Relaxed crystal structures

Mn2Au5 (C2/m), relaxed in PBE:
{"group": "C2/m", "cell": {"a": 9.323, "b": 3.947, "c": 6.545, "beta": 98.01}, "sites": [["Mn", "4i", 0.4259, 0, 0.2865], ["Au", "2a", 0, 0, 0], ["Au", "4i", 0.136, 0, 0.4288], ["Au", "4i", 0.2835, 0, 0.8542]]}

MnAu4 (I4/m), relaxed in PBE:
{"group": "I4/m", "cell": {"a": 6.562, "c": 4.017}, "sites": [["Mn", "2a", 0, 0, 0], ["Au", "8h", 0.2051, 0.3985, 0]]}

Au2MnAl (Fm-3m), relaxed in PBE:
{"group": "Fm-3m", "cell": {"a": 6.388}, "sites": [["Mn", "4a", 0, 0, 0], ["Al", "4b", 0.5, 0.5, 0.5], ["Au", "8c", 0.25, 0.25, 0.25]]}

MnAu2Zn (Fm-3m), relaxed in PBE:
{"group": "Fm-3m", "cell": {"a": 6.388}, "sites": [["Mn", "4a", 0, 0, 0], ["Zn", "4b", 0.5, 0.5, 0.5], ["Au", "8c", 0.25, 0.25, 0.25]]}

Au2MnIn (Fm-3m), relaxed in PBE:
{"group": "Fm-3m", "cell": {"a": 6.637}, "sites": [["Mn", "4a", 0, 0, 0], ["In", "4b", 0.5, 0.5, 0.5], ["Au", "8c", 0.25, 0.25, 0.25]]}

Mn2CuAu3Al2 (Pn-3m), relaxed in PBE:
{"group": "Pn-3m", "origin": 2, "cell": {"a": 6.302}, "sites": [["Cu", "2a", 0.25, 0.25, 0.25], ["Mn", "4b", 0, 0, 0], ["Al", "4c", 0.5, 0.5, 0.5], ["Au", "6d", 0.25, 0.75, 0.75]]}

MnAu3 (I4/mmm), relaxed in PBE:
{"group": "I4/mmm", "cell": {"a": 4.119, "c": 8.132}, "sites": [["Mn", "2a", 0, 0, 0], ["Au", "2b", 0, 0, 0.5], ["Au", "4d", 0, 0.5, 0.25]]}

MnPdAu2 (I4/mmm), relaxed in PBE:
{"group": "I4/mmm", "cell": {"a": 3.993, "c": 8.228}, "sites": [["Mn", "2a", 0, 0, 0], ["Pd", "2b", 0, 0, 0.5], ["Au", "4d", 0, 0.5, 0.25]]}

MnPtAu2 (I4/mmm), relaxed in PBE:
{"group": "I4/mmm", "cell": {"a": 3.981, "c": 8.316}, "sites": [["Mn", "2a", 0, 0, 0], ["Pt", "2b", 0, 0, 0.5], ["Au", "4d", 0, 0.5, 0.25]]}

MnAuSb (F-43m), relaxed in PBE:
{"group": "F-43m", "cell": {"a": 6.441}, "sites": [["Mn", "4a", 0, 0, 0], ["Sb", "4b", 0.5, 0.5, 0.5], ["Au", "4c", 0.25, 0.25, 0.25]]}

Mn2Au4ZnAl (P4/mmm), relaxed in PBE:
{"group": "P4/mmm", "cell": {"a": 4.561, "c": 6.272}, "sites": [["Mn", "1a", 0, 0, 0], ["Mn", "1d", 0.5, 0.5, 0.5], ["Al", "1c", 0.5, 0.5, 0], ["Zn", "1b", 0, 0, 0.5], ["Au", "4i", 0, 0.5, 0.2479]]}

MnAg2Au2 (C2/m), relaxed in PBE:
{"group": "I2/m", "cell": {"a": 6.452, "b": 4.038, "c": 6.618, "beta": 91.66}, "sites": [["Mn", "2a", 0, 0, 0], ["Au", "4i", 0.2096, 0, 0.4004], ["Ag", "4i", 0.6023, 0, 0.1991]]}
